Relaxed point defects in C2B5N5 (Pmma)

Each is one defect in a periodic cell, named by the atoms that it adds and removes. Nearby atoms may have rearranged, and its site needn't be the most stable one. Unless it was free, the lattice is the bulk crystal's, which may come from another functional.

B in place of one C atom (B241C95N240, charge -1), relaxed in r2SCAN+rVV10:
576
Lattice="-13.144 0 8.6348 -13.144 0 -8.6348 0 -22.4636 0" pbc="T T T"
C -11.503 -0.047 -7.3
N -11.505 -19.936 -7.211
N -11.505 -17.458 -7.181
N -11.504 -14.967 -7.181
N -11.502 -12.473 -7.184
N -11.502 -9.977 -7.186
N -11.501 -7.481 -7.185
N -11.501 -4.981 -7.183
N -11.501 -2.479 -7.19
B -11.503 -21.219 -6.526
B -14.785 -18.751 -6.498
B -11.505 -18.72 -6.459
B -14.785 -16.242 -6.49
B -11.504 -16.219 -6.459
B -14.786 -13.736 -6.489
B -11.503 -13.722 -6.462
B -14.786 -11.233 -6.488
B -11.502 -11.225 -6.465
B -14.786 -8.729 -6.488
B -11.501 -8.728 -6.465
B -14.784 -6.223 -6.49
B -11.501 -6.228 -6.463
B -14.781 -3.713 -6.498
B -11.501 -3.725 -6.454
C -11.502 -1.225 -6.535
C -14.787 -21.251 -6.429
C -14.785 -1.213 -6.429
N -14.794 -20.012 -5.768
N -14.788 -17.496 -5.773
N -14.787 -14.988 -5.771
N -14.787 -12.484 -5.77
N -14.787 -9.981 -5.769
N -14.786 -7.477 -5.77
N -14.785 -4.968 -5.772
N -14.787 -2.453 -5.767
C -14.787 -0.001 -5.684
C -18.071 -21.252 -5.113
C -18.07 -1.212 -5.113
C -11.503 -1.217 -5.106
C -11.504 -21.242 -5.037
N -18.072 -18.72 -5.02
N -11.507 -18.705 -5.009
N -18.072 -16.23 -5.023
N -11.505 -16.216 -5.017
N -18.073 -13.732 -5.024
N -11.503 -13.723 -5.022
N -18.073 -11.232 -5.024
N -11.502 -11.226 -5.025
N -18.073 -8.732 -5.024
N -11.501 -8.729 -5.025
N -18.072 -6.234 -5.023
N -11.501 -6.235 -5.023
N -18.07 -3.744 -5.02
N -11.501 -3.748 -5.018
C -18.07 0 -4.407
C -11.503 0.001 -4.379
B -18.071 -19.973 -4.318
B -14.781 -19.974 -4.319
B -11.505 -19.97 -4.286
B -8.22 -19.974 -4.319
B -18.072 -17.477 -4.303
B -14.782 -17.478 -4.334
B -11.505 -17.472 -4.298
B -8.218 -17.478 -4.334
B -18.072 -14.982 -4.305
B -14.785 -14.983 -4.331
B -11.504 -14.974 -4.301
B -8.215 -14.983 -4.331
B -18.073 -12.483 -4.305
B -14.786 -12.483 -4.329
B -11.502 -12.476 -4.305
B -8.214 -12.483 -4.33
B -18.073 -9.982 -4.305
B -14.786 -9.982 -4.329
B -11.502 -9.977 -4.307
B -8.215 -9.982 -4.329
B -18.073 -7.482 -4.305
B -14.785 -7.482 -4.33
B -11.501 -7.479 -4.306
B -8.215 -7.482 -4.331
B -18.071 -4.987 -4.303
B -14.782 -4.987 -4.333
B -11.501 -4.983 -4.303
B -8.218 -4.987 -4.333
B -18.07 -2.491 -4.318
B -14.78 -2.49 -4.318
B -11.501 -2.481 -4.32
B -8.219 -2.491 -4.318
C -14.788 -0.001 -4.23
C -8.213 -0.001 -4.23
N -14.785 -18.72 -3.616
N -8.215 -18.72 -3.617
N -14.786 -16.23 -3.613
N -8.214 -16.23 -3.613
N -14.787 -13.733 -3.611
N -8.213 -13.732 -3.612
N -14.787 -11.232 -3.611
N -8.214 -11.232 -3.611
N -14.786 -8.732 -3.611
N -8.214 -8.732 -3.611
N -14.785 -6.235 -3.612
N -8.215 -6.235 -3.613
N -14.783 -3.745 -3.616
N -8.216 -3.745 -3.616
C -14.79 -21.253 -3.524
C -8.212 -21.253 -3.524
C -14.789 -1.212 -3.523
C -8.211 -1.212 -3.523
C -18.072 0 -2.952
C -4.93 0 -2.952
N -18.072 -20.012 -2.868
N -4.931 -20.012 -2.868
N -18.073 -17.497 -2.863
N -11.506 -17.487 -2.851
N -4.931 -17.497 -2.863
N -18.073 -14.988 -2.864
N -11.504 -14.98 -2.859
N -4.93 -14.988 -2.864
N -18.074 -12.484 -2.865
N -11.502 -12.478 -2.864
N -4.929 -12.484 -2.865
N -18.074 -9.981 -2.865
N -11.502 -9.977 -2.867
N -4.929 -9.981 -2.865
N -18.073 -7.477 -2.865
N -11.501 -7.475 -2.865
N -4.928 -7.477 -2.865
N -18.072 -4.968 -2.863
N -11.501 -4.967 -2.861
N -4.928 -4.968 -2.863
N -18.072 -2.453 -2.869
N -11.502 -2.452 -2.859
N -4.929 -2.453 -2.869
C -11.504 -0.004 -2.925
N -11.506 -19.998 -2.831
C -18.073 -21.251 -2.206
C -4.93 -21.251 -2.207
C -11.505 -21.246 -2.184
B -21.358 -18.751 -2.181
B -14.784 -18.751 -2.182
B -8.217 -18.751 -2.182
B -21.357 -16.242 -2.173
B -14.785 -16.242 -2.173
B -8.216 -16.242 -2.174
B -21.357 -13.736 -2.172
B -14.786 -13.736 -2.171
B -8.214 -13.736 -2.172
B -21.358 -11.232 -2.171
B -14.786 -11.232 -2.17
B -8.214 -11.232 -2.171
B -21.359 -8.728 -2.171
B -14.786 -8.729 -2.171
B -8.215 -8.729 -2.171
B -21.36 -6.223 -2.173
B -14.784 -6.223 -2.173
B -8.215 -6.223 -2.173
B -21.361 -3.713 -2.181
B -14.784 -3.714 -2.181
B -8.216 -3.714 -2.181
C -18.072 -1.213 -2.206
C -11.503 -1.215 -2.187
C -4.929 -1.213 -2.207
C -21.357 -21.252 -2.112
C -14.79 -21.252 -2.114
C -8.212 -21.252 -2.114
B -18.073 -18.75 -2.137
B -4.931 -18.75 -2.137
B -11.506 -18.74 -2.116
B -18.074 -16.241 -2.145
B -11.504 -16.236 -2.139
B -4.93 -16.241 -2.145
B -18.074 -13.736 -2.146
B -11.503 -13.73 -2.145
B -4.929 -13.736 -2.146
B -18.074 -11.232 -2.147
B -11.502 -11.227 -2.148
B -4.929 -11.232 -2.147
B -18.074 -8.729 -2.147
B -11.501 -8.725 -2.148
B -4.928 -8.729 -2.147
B -18.073 -6.223 -2.146
B -11.501 -6.22 -2.147
B -4.928 -6.223 -2.146
B -18.072 -3.714 -2.138
B -11.501 -3.709 -2.136
B -4.928 -3.714 -2.138
C -21.358 -1.213 -2.112
C -14.79 -1.213 -2.113
C -8.211 -1.213 -2.114
N -21.355 -20.012 -1.45
N -14.791 -20.012 -1.45
N -8.212 -20.012 -1.45
N -21.355 -17.496 -1.456
N -14.788 -17.497 -1.455
N -8.214 -17.496 -1.455
N -21.356 -14.987 -1.454
N -14.787 -14.988 -1.454
N -8.213 -14.988 -1.454
N -21.357 -12.483 -1.453
N -14.787 -12.484 -1.452
N -8.213 -12.484 -1.453
N -21.358 -9.981 -1.453
N -14.787 -9.981 -1.452
N -8.213 -9.981 -1.452
N -21.358 -7.477 -1.454
N -14.786 -7.477 -1.453
N -8.214 -7.477 -1.453
N -21.359 -4.968 -1.455
N -14.786 -4.968 -1.455
N -8.213 -4.968 -1.455
N -21.358 -2.453 -1.45
N -8.211 -2.453 -1.45
N -14.79 -2.453 -1.45
C -21.357 -0.001 -1.366
C -14.792 -0.001 -1.367
C -8.21 -0.001 -1.367
C -24.647 -21.255 -0.792
C -18.074 -21.252 -0.795
C -11.504 -21.251 -0.773
C -4.928 -21.252 -0.795
C -24.646 -1.233 -0.813
C -18.074 -1.212 -0.795
C -11.502 -1.215 -0.776
C -4.927 -1.212 -0.795
N -24.649 -18.697 -0.717
N -18.075 -18.72 -0.702
N -11.506 -18.711 -0.681
N -4.929 -18.72 -0.702
N -24.648 -16.212 -0.709
N -18.075 -16.23 -0.705
N -11.505 -16.223 -0.697
N -4.929 -16.23 -0.705
N -24.647 -13.722 -0.708
N -18.074 -13.732 -0.706
N -11.503 -13.726 -0.704
N -4.929 -13.732 -0.706
N -24.646 -11.228 -0.71
N -18.074 -11.232 -0.707
N -11.502 -11.228 -0.708
N -4.928 -11.232 -0.706
N -24.646 -8.733 -0.71
N -18.074 -8.732 -0.706
N -11.501 -8.73 -0.708
N -4.928 -8.732 -0.706
N -24.645 -6.242 -0.709
N -18.074 -6.234 -0.706
N -11.501 -6.234 -0.706
N -4.927 -6.234 -0.706
N -24.644 -3.76 -0.709
N -18.073 -3.744 -0.702
N -11.501 -3.744 -0.698
N -4.926 -3.744 -0.702
C -24.646 -0.027 -0.096
C -18.074 0 -0.09
C -11.503 -0.001 -0.073
C -4.927 0 -0.09
B -24.648 -19.95 -0.004
B -21.36 -19.974 0.001
B -18.076 -19.973 -0.001
B -14.79 -19.974 -0.001
B -11.504 -19.969 0.014
B -8.213 -19.974 -0.001
B -4.928 -19.973 -0.001
B -1.642 -19.974 0.001
B -24.648 -17.46 0.014
B -21.358 -17.478 -0.015
B -18.076 -17.477 0.015
B -14.788 -17.478 -0.016
B -11.505 -17.469 0.027
B -8.214 -17.477 -0.016
B -4.928 -17.477 0.015
B -1.643 -17.478 -0.015
B -24.647 -14.97 0.014
B -21.357 -14.982 -0.014
B -18.075 -14.982 0.013
B -14.787 -14.982 -0.014
B -11.503 -14.976 0.016
B -8.214 -14.982 -0.014
B -4.928 -14.982 0.013
B -1.643 -14.982 -0.013
B -24.646 -12.475 0.01
B -21.358 -12.482 -0.012
B -18.074 -12.483 0.012
B -14.787 -12.483 -0.012
B -11.502 -12.477 0.012
B -8.214 -12.483 -0.013
B -4.928 -12.483 0.012
B -1.643 -12.483 -0.012
B -24.646 -9.98 0.009
B -21.359 -9.982 -0.012
B -18.074 -9.982 0.012
B -14.787 -9.982 -0.012
B -11.501 -9.979 0.01
B -8.214 -9.982 -0.012
B -4.928 -9.982 0.012
B -1.642 -9.982 -0.012
B -24.645 -7.486 0.01
B -21.359 -7.482 -0.013
B -18.074 -7.482 0.013
B -14.786 -7.482 -0.013
B -11.501 -7.481 0.01
B -8.214 -7.482 -0.013
B -4.928 -7.482 0.013
B -1.641 -7.482 -0.013
B -24.645 -4.995 0.013
B -21.361 -4.987 -0.015
B -18.074 -4.987 0.014
B -14.786 -4.987 -0.016
B -11.501 -4.986 0.014
B -8.214 -4.987 -0.016
B -4.927 -4.987 0.014
B -1.639 -4.987 -0.015
B -24.644 -2.505 -0.004
B -21.363 -2.49 0.001
B -18.074 -2.491 -0.001
B -14.788 -2.491 -0.001
B -11.501 -2.492 0.01
B -8.213 -2.491 -0.001
B -4.926 -2.491 -0.001
B -1.638 -2.49 0.001
C -21.358 0 0.09
C -14.793 0 0.087
C -8.21 0 0.087
C -1.644 0 0.09
N -21.353 -18.72 0.701
N -14.792 -18.72 0.701
N -8.212 -18.72 0.701
N -1.648 -18.72 0.701
N -21.355 -16.229 0.704
N -14.79 -16.23 0.705
N -8.212 -16.23 0.704
N -1.645 -16.23 0.704
N -21.356 -13.732 0.706
N -14.788 -13.733 0.706
N -8.213 -13.732 0.706
N -1.643 -13.732 0.706
N -21.358 -11.232 0.706
N -14.788 -11.232 0.706
N -8.213 -11.232 0.706
N -1.643 -11.232 0.707
N -21.358 -8.732 0.706
N -14.787 -8.732 0.706
N -8.213 -8.732 0.706
N -1.643 -8.732 0.706
N -21.359 -6.235 0.705
N -14.787 -6.235 0.705
N -8.213 -6.235 0.705
N -1.642 -6.235 0.705
N -21.359 -3.745 0.701
N -14.788 -3.745 0.701
N -8.212 -3.745 0.701
N -1.64 -3.745 0.701
C -21.355 -21.253 0.794
C -14.794 -21.253 0.794
C -8.209 -21.253 0.794
C -1.647 -21.253 0.795
C -21.358 -1.212 0.795
C -14.793 -1.212 0.794
C -8.209 -1.212 0.794
C -1.643 -1.212 0.795
N -18.076 -20.012 1.449
N -4.927 -20.012 1.449
N -11.502 -9.978 1.45
N -18.074 -2.453 1.449
N -4.926 -2.453 1.449
C -18.075 0 1.365
C -11.502 0.001 1.379
C -4.926 0 1.365
N -11.504 -20.008 1.463
N -18.076 -17.497 1.454
N -11.504 -17.49 1.466
N -4.928 -17.497 1.454
N -18.075 -14.988 1.453
N -11.503 -14.98 1.456
N -4.928 -14.988 1.453
N -18.074 -12.484 1.452
N -11.502 -12.479 1.452
N -4.929 -12.484 1.452
N -18.074 -9.981 1.452
N -4.929 -9.981 1.452
N -18.074 -7.477 1.453
N -11.501 -7.477 1.451
N -4.928 -7.477 1.453
N -18.074 -4.968 1.454
N -11.501 -4.971 1.453
N -4.927 -4.968 1.454
N -11.501 -2.455 1.459
C -18.076 -21.251 2.111
C -4.926 -21.251 2.111
C -11.503 -21.25 2.124
B -21.36 -18.751 2.136
B -14.791 -18.75 2.136
B -8.213 -18.75 2.136
B -21.359 -16.242 2.144
B -14.789 -16.242 2.144
B -8.213 -16.242 2.144
B -21.358 -13.736 2.146
B -14.788 -13.736 2.146
B -8.213 -13.736 2.146
B -21.358 -11.232 2.147
B -14.787 -11.232 2.147
B -8.214 -11.232 2.147
B -21.359 -8.729 2.146
B -14.787 -8.729 2.146
B -8.214 -8.728 2.146
B -21.36 -6.223 2.145
B -14.786 -6.223 2.145
B -8.214 -6.223 2.145
B -21.362 -3.713 2.137
B -14.787 -3.714 2.136
B -8.214 -3.714 2.136
C -18.075 -1.213 2.111
C -11.501 -1.213 2.121
C -4.926 -1.213 2.111
C -21.357 -21.251 2.206
C -14.794 -21.252 2.205
C -8.21 -21.252 2.204
B -18.077 -18.75 2.18
B -4.927 -18.75 2.18
B -11.504 -18.746 2.19
B -18.076 -16.242 2.172
B -11.503 -16.234 2.176
B -4.928 -16.242 2.172
B -18.074 -13.736 2.171
B -11.502 -13.73 2.172
B -4.928 -13.736 2.171
B -18.074 -11.232 2.171
B -11.502 -11.228 2.169
B -4.929 -11.232 2.171
B -18.074 -8.729 2.171
B -11.501 -8.727 2.168
B -4.929 -8.729 2.171
B -18.074 -6.223 2.172
B -11.501 -6.224 2.17
B -4.927 -6.223 2.172
B -18.074 -3.714 2.18
B -11.5 -3.718 2.181
B -4.926 -3.714 2.18
C -21.36 -1.213 2.206
C -14.792 -1.213 2.204
C -8.21 -1.213 2.204
N -21.35 -20.012 2.866
N -14.794 -20.012 2.867
N -8.21 -20.012 2.867
N -21.356 -17.496 2.862
N -14.792 -17.497 2.862
N -8.211 -17.497 2.862
N -21.357 -14.987 2.864
N -14.789 -14.988 2.864
N -8.212 -14.988 2.863
N -21.357 -12.484 2.865
N -14.788 -12.484 2.865
N -8.213 -12.484 2.865
N -21.358 -9.981 2.865
N -14.787 -9.981 2.865
N -8.214 -9.981 2.865
N -21.358 -7.477 2.864
N -14.787 -7.477 2.864
N -8.214 -7.477 2.864
N -21.359 -4.968 2.862
N -14.788 -4.968 2.862
N -8.213 -4.968 2.862
N -21.357 -2.453 2.867
N -14.791 -2.453 2.868
N -8.211 -2.453 2.867
C -21.357 -0.001 2.951
C -14.793 -0.001 2.951
C -8.21 -0.001 2.951
C -18.076 -21.252 3.522
C -11.502 -21.252 3.532
C -18.075 -1.212 3.522
C -11.501 -1.215 3.529
N -18.076 -18.72 3.615
N -11.504 -18.715 3.623
N -18.075 -16.23 3.612
N -11.503 -16.221 3.614
N -18.074 -13.732 3.611
N -11.502 -13.725 3.611
N -18.073 -11.232 3.611
N -11.502 -11.229 3.609
N -18.073 -8.732 3.611
N -11.501 -8.732 3.608
N -18.073 -6.234 3.612
N -11.501 -6.239 3.609
N -11.5 -3.752 3.614
N -18.073 -3.744 3.615
C -18.075 0 4.227
C -11.501 -0.002 4.238
B -18.076 -19.973 4.317
B -14.791 -19.974 4.317
B -11.503 -19.972 4.325
B -8.213 -19.974 4.317
B -18.076 -17.477 4.332
B -14.79 -17.478 4.302
B -11.503 -17.469 4.333
B -8.213 -17.477 4.302
B -18.074 -14.982 4.33
B -14.789 -14.982 4.304
B -11.502 -14.974 4.331
B -8.213 -14.982 4.304
B -18.073 -12.483 4.33
B -14.787 -12.483 4.305
B -11.502 -12.477 4.328
B -8.214 -12.482 4.305
B -18.073 -9.982 4.33
B -14.787 -9.982 4.305
B -11.502 -9.98 4.327
B -8.214 -9.982 4.305
B -18.073 -7.482 4.33
B -14.786 -7.482 4.304
B -11.501 -7.484 4.327
B -8.215 -7.482 4.304
B -18.073 -4.987 4.332
B -14.786 -4.987 4.302
B -11.501 -4.993 4.33
B -8.215 -4.987 4.302
B -18.074 -2.491 4.316
B -14.787 -2.49 4.318
B -11.5 -2.497 4.315
B -8.214 -2.49 4.317
C -14.793 0 4.406
C -8.211 0 4.405
N -14.793 -18.72 5.018
N -8.211 -18.72 5.018
N -14.791 -16.23 5.022
N -8.211 -16.23 5.022
N -14.788 -13.732 5.023
N -8.212 -13.732 5.023
N -14.787 -11.232 5.024
N -8.214 -11.232 5.024
N -14.787 -8.732 5.024
N -8.214 -8.732 5.023
N -14.787 -6.235 5.022
N -8.214 -6.234 5.022
N -14.787 -3.744 5.019
N -8.214 -3.744 5.019
C -14.793 -21.253 5.112
C -8.211 -21.253 5.111
C -14.791 -1.212 5.112
C -8.212 -1.212 5.111
C -11.502 -0.004 5.685
N -11.503 -20.008 5.77
N -11.504 -17.484 5.768
N -11.503 -14.977 5.769
N -11.502 -12.478 5.767
N -11.502 -9.979 5.766
N -11.501 -7.48 5.766
N -11.501 -4.977 5.768
N -11.501 -2.465 5.759
C -11.502 -21.252 6.439
C -11.501 -1.224 6.42
C -14.79 -21.252 6.523
B -14.789 -18.751 6.454
B -11.504 -18.74 6.493
B -14.788 -16.242 6.462
B -11.503 -16.232 6.488
B -14.787 -13.736 6.464
B -11.502 -13.728 6.487
B -14.787 -11.232 6.464
B -11.502 -11.228 6.485
B -14.786 -8.729 6.464
B -11.501 -8.729 6.485
B -14.785 -6.223 6.463
B -11.501 -6.228 6.487
B -14.784 -3.714 6.455
B -11.5 -3.723 6.494
C -14.788 -1.213 6.523
N -14.791 -20.012 7.185
N -14.791 -17.496 7.179
N -14.789 -14.988 7.181
N -14.787 -12.484 7.182
N -14.787 -9.981 7.183
N -14.786 -7.477 7.182
N -14.786 -4.968 7.18
N -14.787 -2.453 7.185
C -14.789 0 7.269
